Relaxed structures from a DFT study of randomly placed H atoms on N sites in TaN (Fm-3m); 5.8 per 100 lattice sites, or 12% of the N sites

They can include metastable forms, forms that only their symmetry keeps from distorting, and reference structures, such as a clean host or a free molecule. Many lattices were held, and may come from another functional. Learned potentials proposed many of the starting structures, and made any amorphous part.

A periodic cell (12 H, 92 N and 104 Ta atoms), relaxed in PBEsol with the lattice free:
208
Lattice="10.9586 6.5447 -0.0012 -6.5511 8.6875 -6.5595 -4.36 6.5037 10.9091" pbc="T T T"
N -4.506 6.463 -4.364
Ta -4.243 8.646 -4.399
Ta 0.051 8.642 -4.371
N -4.372 10.84 -4.352
N 0.033 10.859 -4.431
Ta -2.156 11.037 -4.379
H -2.176 13.045 -4.395
N 2.008 13.039 -4.376
Ta -0.17 13.066 -4.36
Ta 4.237 13.095 -4.447
N -6.467 8.696 -4.35
Ta 2.213 10.862 -4.27
Ta 2.254 15.245 -4.318
N -2.086 8.84 -4.241
N -2.112 6.522 -2.274
N 2.335 6.592 -2.281
N -4.538 8.573 -2.268
N -6.529 10.907 -2.319
Ta -2.203 13.06 -2.329
Ta 2.216 13.211 -2.255
Ta -2.309 4.34 -2.188
N -0.075 4.355 -2.211
Ta -4.363 6.363 -2.181
N -0.173 8.655 -2.227
N 4.272 8.681 -2.186
Ta 6.592 8.673 -2.17
Ta 2.083 8.794 -2.199
Ta -4.311 10.789 -2.165
Ta 0.139 10.799 -2.192
N -2.077 10.877 -2.201
Ta 4.555 10.853 -2.178
N 2.361 11.022 -2.171
N 4.4 13.041 -2.246
Ta 0.143 15.207 -2.223
Ta 4.267 15.245 -2.151
H 2.182 15.257 -2.203
Ta 2.214 17.317 -2.163
Ta 0.105 6.515 -2.118
Ta -2.341 8.714 -2.082
H 6.613 10.885 -2.148
N -4.415 13.017 -2.131
N 0.018 13.003 -2.133
Ta 2.188 15.206 -0.162
N 2.205 4.369 -0.092
Ta 6.615 6.533 -0.062
H 8.755 6.544 -0.122
Ta -2.232 6.603 -0.116
Ta 2.058 6.596 -0.109
Ta 0.102 8.592 -0.081
Ta -4.28 8.705 -0.107
Ta 4.534 8.748 -0.097
Ta -6.567 10.803 -0.122
Ta 2.116 10.857 -0.1
Ta 6.574 10.867 -0.122
N -6.578 12.986 -0.062
N -2.14 13.031 -0.094
N -4.347 15.239 -0.139
Ta -0.046 0.097 -0.013
H 0.002 2.145 -0.025
Ta 2.063 2.148 0.007
Ta 0.02 4.172 -0.017
N -2.176 4.368 0.029
N 6.597 4.377 0.011
N 4.353 6.55 -0.007
N 2.325 8.718 0.026
Ta 8.883 8.699 -0.019
N -0.082 10.807 -0.012
N -4.438 10.888 0.024
Ta -2.294 10.864 -0.039
N 2.232 13.035 -0.016
Ta 4.43 13.093 -0.048
N -0.018 15.261 -0.011
Ta 0.142 17.486 -0.019
Ta 4.381 4.353 0.137
N -0.093 6.385 0.08
N -4.37 6.523 0.059
N -2.076 8.736 0.124
N 6.712 8.706 0.06
N 4.343 10.902 0.05
Ta 0.037 13.038 0.114
Ta -4.322 13.069 0.113
Ta -2.245 15.189 0.065
N 4.44 15.231 0.073
N 2.285 17.401 0.089
Ta -0.036 2.162 2.025
N 2.126 6.505 2.036
N 2.226 15.248 2.036
N 0.156 4.336 2.117
N -2.301 6.483 2.13
N 6.577 6.577 2.142
N 4.366 8.544 2.054
N 0.056 8.743 2.132
N -4.352 8.79 2.125
N -2.149 10.811 2.144
N 2.229 10.859 2.1
N 6.667 10.961 2.103
N 4.229 12.929 2.091
Ta -2.124 13.035 2.139
N -0.043 17.303 2.125
Ta -2.258 17.417 2.144
Ta 0.199 19.527 2.133
Ta 2.341 4.339 2.163
Ta -2.058 4.353 2.227
Ta 4.354 6.381 2.192
Ta 2.251 8.677 2.249
N 8.695 8.73 2.201
Ta 6.473 8.78 2.226
N -6.535 10.848 2.151
Ta -4.321 11.015 2.194
Ta 0.015 10.989 2.18
N -8.479 13.021 2.202
H -4.259 13.024 2.212
H 0.001 13.034 2.188
Ta -6.307 13.092 2.151
Ta 2.035 13.057 2.207
Ta 0.04 15.095 2.199
Ta -4.314 15.292 2.175
N -2.117 15.262 2.224
Ta -0.069 6.492 2.274
Ta -4.532 6.596 2.257
Ta -2.15 8.638 2.316
Ta 4.429 10.757 2.271
Ta 4.416 15.141 2.287
N -6.561 15.241 2.318
Ta 2.203 17.431 2.308
Ta 2.276 6.542 4.214
Ta 4.345 8.772 4.248
Ta -4.315 17.422 4.235
Ta -0.066 4.421 4.258
Ta -0.102 8.669 4.347
Ta -2.157 10.825 4.316
Ta 2.306 10.867 4.278
Ta 6.569 10.86 4.32
N -6.44 12.99 4.308
Ta -4.248 13.028 4.321
H -2.134 13.022 4.339
Ta -0.032 13.012 4.313
Ta 4.396 13.137 4.257
Ta -2.158 15.027 4.35
N -8.776 15.141 4.312
Ta 2.321 15.159 4.251
N -6.58 17.34 4.349
Ta 0.06 17.493 4.279
N 0.121 19.673 4.3
N -2.223 4.333 4.427
N -4.349 6.499 4.406
Ta -2.135 6.605 4.371
N 4.475 6.571 4.425
Ta -4.187 8.677 4.359
H -2.136 8.658 4.407
N 6.538 8.688 4.383
N -4.44 10.841 4.352
N 0.097 10.83 4.356
Ta -6.679 10.867 4.361
Ta -8.662 12.936 4.353
N 2.183 13.017 4.446
N -4.363 15.245 4.353
N 0.066 15.261 4.391
N -2.127 17.34 4.381
Ta -2.101 19.6 4.396
N 0.088 6.545 4.498
N 2.126 8.703 4.456
N 4.442 10.968 4.496
Ta -6.577 15.129 4.497
N 4.566 15.288 4.453
N 2.138 17.31 4.534
Ta -2.146 12.959 6.447
Ta -4.229 6.515 6.545
N -2.04 6.545 6.531
Ta -2.168 8.74 6.492
N 0.038 8.662 6.524
N 4.463 8.675 6.481
Ta -4.213 10.846 6.508
N -6.472 10.887 6.536
H -2.161 10.862 6.505
Ta -0.135 10.856 6.53
N 2.049 10.869 6.471
N 6.441 10.935 6.511
N -4.411 12.993 6.547
N 4.494 13.038 6.509
Ta -6.638 13.139 6.475
N 0.064 13.064 6.501
N -2.13 15.167 6.523
N 2.143 15.163 6.453
N 0.045 17.441 6.498
Ta -2.292 4.353 6.638
N -4.422 8.677 6.601
Ta 4.276 15.222 6.565
Ta 0.035 15.272 6.612
Ta 0.108 6.465 6.69
Ta 2.232 8.727 6.66
Ta 4.245 10.841 6.668
Ta 2.26 13.009 6.683
Ta 2.246 17.328 6.714
Ta -2.189 10.873 8.549
Ta -2.226 6.458 8.69
N -2.066 8.667 8.704
Ta 0.185 8.704 8.708
Ta 2.231 10.863 8.711
Ta 0.198 13.018 8.703
N 6.528 13.027 8.704
N 4.466 15.211 8.712
H 2.207 8.718 8.766
N 0.032 10.87 8.787
N 4.554 10.876 8.796
H 2.247 13.036 8.755
Ta 4.35 13.034 8.756
Ta -4.304 8.689 8.851

A periodic cell (12 H, 92 N and 104 Ta atoms), relaxed in PBEsol with the lattice free:
208
Lattice="-10.8895 -0.0152 -6.5988 -4.3393 8.6675 8.7911 4.3738 8.7019 -8.8077" pbc="T T T"
N -6.533 8.669 -13.365
Ta -4.398 8.667 -13.064
Ta -8.595 10.832 -11.16
Ta -4.355 6.474 -11.119
Ta -6.471 8.739 -11.128
Ta -2.116 8.774 -11.086
Ta -4.333 10.788 -11.087
N -8.649 8.62 -10.962
N -6.572 6.522 -10.911
N 0.1 8.671 -10.949
N -6.46 10.918 -10.872
N -4.288 8.637 -10.844
N -6.617 8.721 -8.957
N -8.731 10.862 -8.954
N -6.527 12.996 -9.021
Ta -8.802 4.319 -8.876
N -6.614 4.366 -8.86
N -4.284 6.398 -8.915
N -8.614 6.497 -8.854
N -2.232 8.698 -8.858
Ta -8.832 8.685 -8.798
Ta -0.065 8.773 -8.759
N -4.342 10.818 -8.819
Ta -2.172 6.498 -8.664
Ta -6.412 6.573 -8.723
Ta -4.401 8.606 -8.661
N 2.108 8.673 -8.682
Ta -6.55 10.857 -8.653
Ta -8.624 13.023 -8.7
Ta -2.141 10.891 -8.62
Ta -6.468 8.67 -6.754
N 2.121 10.96 -6.765
Ta -8.68 2.067 -6.714
Ta -6.41 4.39 -6.733
Ta -8.724 6.531 -6.719
Ta -4.414 6.517 -6.689
Ta -8.594 10.886 -6.719
Ta -6.583 12.988 -6.725
Ta -8.654 15.18 -6.742
N -10.822 2.143 -6.591
N -8.653 4.31 -6.609
Ta -2.044 4.375 -6.61
Ta 0.026 6.477 -6.554
N 2.26 6.588 -6.614
N -8.68 8.709 -6.565
N 0.062 8.667 -6.557
Ta -2.131 8.829 -6.622
N -10.818 10.826 -6.551
Ta -4.18 10.86 -6.576
Ta -0.068 10.888 -6.639
Ta -2.153 12.972 -6.555
N -6.548 2.189 -6.543
N -4.23 4.35 -6.51
N -10.832 6.493 -6.543
N -6.58 6.517 -6.471
N -2.209 6.611 -6.522
Ta 2.234 8.815 -6.51
N -6.386 10.822 -6.466
H -2.154 10.857 -6.543
N -8.755 13.032 -6.466
N -4.384 13.039 -6.548
N -10.846 15.147 -6.495
N -6.49 15.166 -6.501
N -4.303 8.686 -6.447
N -10.816 4.289 -4.679
N -6.618 4.286 -4.567
N -10.817 8.641 -4.555
N -6.558 8.559 -4.578
N -8.526 15.24 -4.564
N -4.288 2.085 -4.49
N -8.715 2.156 -4.498
N -8.726 6.519 -4.505
N -4.285 6.473 -4.473
N -10.892 13.009 -4.479
N -6.489 12.953 -4.518
N -2.254 4.336 -4.408
H 2.139 4.334 -4.376
Ta -0.065 4.353 -4.4
Ta 2.109 6.434 -4.41
Ta -2.026 6.485 -4.393
H 0.025 6.515 -4.416
Ta 0.024 8.603 -4.355
N -2.212 8.669 -4.425
Ta -2.149 10.833 -4.418
N 0.098 10.818 -4.45
N -8.708 10.922 -4.44
N -4.377 10.852 -4.387
H -2.168 13.006 -4.389
Ta -0.115 13.02 -4.408
Ta -4.304 13.056 -4.37
H -4.278 15.159 -4.386
Ta -10.929 2.138 -4.32
Ta -8.728 4.328 -4.289
Ta -4.47 4.292 -4.323
Ta -10.926 6.447 -4.319
Ta -6.533 6.424 -4.259
Ta -8.685 8.733 -4.337
Ta -4.441 8.655 -4.27
Ta -6.558 10.729 -4.32
Ta -10.861 10.839 -4.271
N 2.123 13.029 -4.344
Ta -8.666 13.126 -4.262
Ta -10.717 15.182 -4.298
Ta -6.343 15.188 -4.343
Ta -6.502 2.157 -4.244
Ta -10.895 4.377 -2.39
Ta -4.484 2.151 -2.304
N -2.261 2.153 -2.28
Ta -0.01 2.242 -2.269
H 0.01 4.327 -2.331
Ta -6.495 4.399 -2.294
Ta -8.72 6.456 -2.314
Ta -4.485 6.527 -2.277
N -2.282 6.564 -2.265
Ta -6.519 8.689 -2.347
H 0.015 8.734 -2.278
Ta -10.881 8.796 -2.3
Ta -2.136 12.946 -2.255
Ta -6.604 13.05 -2.3
N 0.076 13.023 -2.278
Ta -4.331 15.156 -2.325
Ta -2.08 4.367 -2.208
Ta 0.019 6.527 -2.205
Ta -2.107 8.751 -2.224
H -2.133 10.832 -2.212
Ta -0.022 10.789 -2.246
H -10.863 10.863 -2.15
N -6.457 10.867 -2.151
Ta -4.176 10.86 -2.201
Ta -11.03 12.973 -2.222
N -2.157 15.123 -2.191
N -8.695 4.286 -2.089
N -4.282 4.332 -2.113
N -10.853 6.581 -2.074
N -8.696 8.643 -2.148
N -13.049 8.667 -2.083
N -4.305 8.69 -2.102
Ta -8.727 10.88 -2.131
N -8.838 13.032 -2.09
N -4.39 13.005 -2.084
N -6.506 15.247 -2.095
Ta 0.032 15.255 -2.128
N -6.608 2.248 -2
N -6.634 6.544 -2.014
Ta 0.021 4.352 -0.253
N -13.072 6.46 -0.198
Ta 0.006 8.687 -0.182
Ta -2.137 10.873 -0.174
Ta -2.079 2.095 -0.125
N -4.299 2.204 -0.08
N -4.233 6.467 -0.109
Ta -2.064 6.491 -0.14
N -10.858 8.612 -0.126
N -6.56 8.693 -0.115
N -12.999 10.785 -0.054
N -6.498 13.018 -0.069
Ta -0.016 13.005 -0.133
N -2.201 4.3 0.024
N -6.618 4.375 -0.035
N -8.68 6.523 0.046
N -2.19 8.692 0.04
Ta -8.719 8.802 0.031
Ta -10.797 10.825 -0.041
H -8.712 10.835 -0.041
N -4.386 10.834 0.014
Ta -6.665 10.851 0.031
Ta -8.709 12.872 0.043
N -2.149 13.047 0.011
N -4.335 15.229 -0.031
Ta -2.141 15.217 -0.04
Ta -8.797 4.318 0.104
Ta -4.441 4.325 0.098
Ta -10.896 6.437 0.113
Ta -6.405 6.553 0.133
Ta -12.992 8.602 0.127
Ta -4.396 8.622 0.052
Ta -4.303 13.026 0.198
N -2.232 6.51 2.023
Ta -4.424 6.556 2.103
Ta -10.94 8.644 2.087
Ta -6.447 8.612 2.134
Ta -8.731 10.846 2.059
N -2.117 10.818 2.064
N -8.69 8.668 2.226
N -4.241 8.757 2.172
N -6.531 10.818 2.203
Ta -4.295 10.948 2.236
H -4.297 13.028 2.245
N -4.278 4.378 2.259
Ta -2.052 4.381 2.258
N -6.574 6.417 2.273
N -13.135 8.61 2.35
Ta -2.057 8.638 2.297
Ta -2.21 13.02 2.252
Ta -8.693 6.502 2.395
Ta -2.104 6.497 4.22
N -10.898 8.668 4.285
Ta -4.325 8.864 4.312
Ta -6.584 6.406 4.438
N -4.337 6.561 4.382
Ta -8.678 8.509 4.437
N -6.488 8.63 4.417
Ta -6.367 10.866 4.368
H -4.336 10.905 4.366
Ta -2.156 10.854 4.378
N -4.245 8.727 6.462
Ta -6.413 8.628 6.706
Ta -4.425 8.617 8.656

A periodic cell (12 H, 92 N and 104 Ta atoms), relaxed in PBEsol with the lattice free:
208
Lattice="-0.016 -8.7669 8.7003 -4.3283 8.7727 8.7141 -13.0612 -2.2254 -2.1846" pbc="T T T"
N -8.715 -2.2 -0.057
N -13.052 -2.282 0.002
N -10.858 -0.042 -0.011
Ta -10.881 -2.271 0.108
N -2.202 -0.014 0.064
Ta -6.494 -0.061 2.029
N -13.063 -0.043 2.046
N -13.051 -4.455 2.132
Ta -4.479 -2.142 2.135
N -4.327 0.082 2.131
N -8.684 -4.479 2.188
Ta -10.879 -4.205 2.202
Ta -8.803 -2.284 2.16
N -2.263 -2.294 2.153
Ta -13.03 -2.247 2.233
N -10.921 -1.942 2.198
N -8.693 -0.063 2.215
Ta -10.88 0.22 2.174
N -2.208 2.097 2.194
Ta -12.9 2.183 2.194
N -6.648 -2.232 2.264
Ta -2.174 -0.119 2.261
N -6.562 2.099 2.268
Ta -10.829 2.195 4.189
Ta -10.859 -6.723 4.269
N -13.059 -6.555 4.265
Ta -4.357 -4.506 4.258
N -6.573 -4.389 4.286
Ta -13.189 -4.34 4.3
Ta -8.783 -4.301 4.329
Ta -10.839 -2.298 4.286
N -4.364 -2.327 4.329
N -8.693 -2.141 4.336
Ta -2.177 -2.053 4.318
Ta -4.23 -0.133 4.32
N -6.452 -0.015 4.251
Ta -13.131 0.06 4.26
Ta -15.14 2.011 4.331
N -4.358 2.029 4.347
N -8.684 2.1 4.304
N -15.232 4.204 4.265
Ta -4.242 4.247 4.33
Ta -13.098 -8.776 4.445
N -8.652 -6.505 4.369
N -10.969 -4.495 4.421
N -2.166 -4.255 4.39
N -10.886 -0.034 4.376
Ta -8.649 -0.014 4.438
N -2.096 0.189 4.406
Ta -2.191 2.36 4.387
Ta -8.701 4.235 4.373
Ta -6.539 -2.187 4.493
N -12.996 -2.124 4.454
Ta -6.535 2.159 4.485
N -12.978 2.263 4.459
N -4.377 -4.502 6.434
N -10.798 2.173 6.442
Ta -15.191 4.483 6.447
Ta -13.061 -10.819 6.491
H -13.097 -8.786 6.506
N -8.783 -8.819 6.499
Ta -11.046 -8.747 6.49
Ta -13.08 -6.731 6.48
N -10.891 -6.561 6.47
N -2.223 -6.622 6.465
N -6.565 -6.513 6.499
N -13.029 -4.502 6.493
N -8.718 -4.425 6.514
Ta -6.543 -4.242 6.519
N -2.332 -2.318 6.45
N -10.815 -2.173 6.49
Ta -8.569 -2.2 6.54
H -6.543 -2.21 6.529
Ta -4.494 -2.206 6.53
N -13.094 -0.075 6.466
Ta -2.112 -0.134 6.544
Ta -6.549 0.012 6.531
N -4.306 -0.002 6.506
Ta -15.18 0.103 6.514
N -2.27 2.039 6.546
Ta -8.57 2.194 6.522
H -6.519 2.163 6.537
Ta -4.483 2.189 6.5
N -15.212 2.296 6.485
Ta -6.521 4.226 6.508
N -8.7 4.456 6.515
N -10.887 6.514 6.509
N -6.502 6.495 6.496
Ta -6.521 -8.802 6.563
Ta -4.406 -6.768 6.566
Ta -2.198 -4.444 6.601
Ta -10.987 0.044 6.578
N -8.789 -0.008 6.643
N -13.042 4.302 6.556
N -4.311 4.404 6.561
Ta -4.3 6.616 6.597
Ta -8.714 -6.624 6.66
Ta -10.901 -4.384 6.654
Ta -13.047 -2.262 6.652
Ta -13.022 2.127 6.675
Ta -10.891 4.328 6.652
N -15.227 6.651 6.652
Ta -13.101 -8.789 8.542
Ta -6.484 2.219 8.547
Ta -4.418 -8.777 8.646
Ta -4.322 -4.335 8.592
Ta -6.497 -2.193 8.569
Ta -2.097 -2.107 8.605
Ta -8.655 -8.732 8.687
H -6.583 -8.712 8.677
N -13.118 -6.579 8.695
Ta -10.906 -6.592 8.697
H -8.721 -6.616 8.691
Ta -6.61 -6.643 8.718
Ta -2.085 -6.556 8.691
N -4.352 -6.54 8.728
Ta -8.765 -4.507 8.717
Ta -13.028 -4.365 8.708
H -10.909 -4.436 8.731
N -6.549 -4.413 8.698
Ta -15.123 -2.261 8.715
H -13.044 -2.301 8.704
Ta -10.927 -2.303 8.703
N -8.716 -2.318 8.709
N -15.23 -0.075 8.695
Ta -13.04 -0.107 8.717
N -10.822 -0.059 8.724
Ta -4.414 -0.11 8.68
N -6.545 0.033 8.744
N -2.207 0.105 8.715
Ta -15.254 2.141 8.668
N -8.707 2.117 8.748
N -4.3 2.142 8.696
Ta -10.929 2.219 8.705
N -15.208 4.346 8.687
Ta -12.973 4.302 8.733
H -10.904 4.278 8.723
Ta -8.817 4.323 8.691
N -6.589 4.387 8.695
Ta -10.843 6.538 8.715
N -8.604 6.534 8.702
Ta -6.415 6.555 8.713
N -4.263 6.689 8.742
N -2.176 -4.331 8.803
N -4.29 -2.223 8.784
Ta -8.671 -0.115 8.839
H -12.971 2.27 8.751
Ta -4.339 4.378 8.79
Ta -13.026 -2.226 10.74
Ta -8.759 -6.593 10.821
H -10.863 -6.532 10.835
Ta -15.323 -4.271 10.794
N -4.364 -4.259 10.812
N -6.543 -2.33 10.758
N -2.189 -2.254 10.794
N -4.3 0.118 10.844
Ta -17.353 2.123 10.76
Ta -13.073 2.121 10.833
N -6.524 2.103 10.763
N -15.214 2.393 10.829
Ta -10.823 4.391 10.768
N -8.589 4.493 10.822
Ta -4.405 -6.466 10.911
N -15.116 -6.423 10.904
Ta -10.868 -4.478 10.859
Ta -6.478 -4.494 10.886
N -13.106 -4.402 10.902
N -8.667 -4.31 10.902
N -10.85 -2.313 10.889
N -15.199 -2.064 10.94
Ta -8.684 -2.047 10.866
N -13.037 -0.064 10.893
Ta -10.835 -0.084 10.914
Ta -6.538 -0.109 10.921
Ta -15.234 0.135 10.875
N -10.88 2.147 10.865
Ta -4.337 2.312 10.897
Ta -6.376 4.327 10.894
H -4.354 4.404 10.872
Ta -4.382 6.444 10.865
Ta -2.253 -4.468 10.975
Ta -4.409 -2.078 11.005
N -8.679 0.16 11.037
Ta -8.695 2.313 10.974
N -12.992 -2.128 12.943
N -6.498 -4.356 13.043
Ta -10.775 -2.097 13.032
Ta -6.532 -2.1 12.963
N -15.281 -0.172 13.037
Ta -4.294 -0.12 13.015
Ta -13.147 0.075 13.048
Ta -10.755 2.202 13.005
Ta -6.515 2.321 12.963
Ta -13.119 -4.329 13.085
N -10.902 -4.336 13.099
Ta -15.201 -2.334 13.141
N -8.652 -2.33 13.054
N -10.954 0.069 13.112
N -6.504 0.107 13.1
N -8.625 2.068 13.135
N -4.347 2.113 13.111
N -4.407 -2.346 13.159
Ta -8.716 -0.084 13.23
Ta -13.096 -2.271 15.136
N -4.404 0.026 15.202
Ta -8.722 -2.073 15.263
H -8.726 -0.022 15.281
Ta -6.661 -0.037 15.277
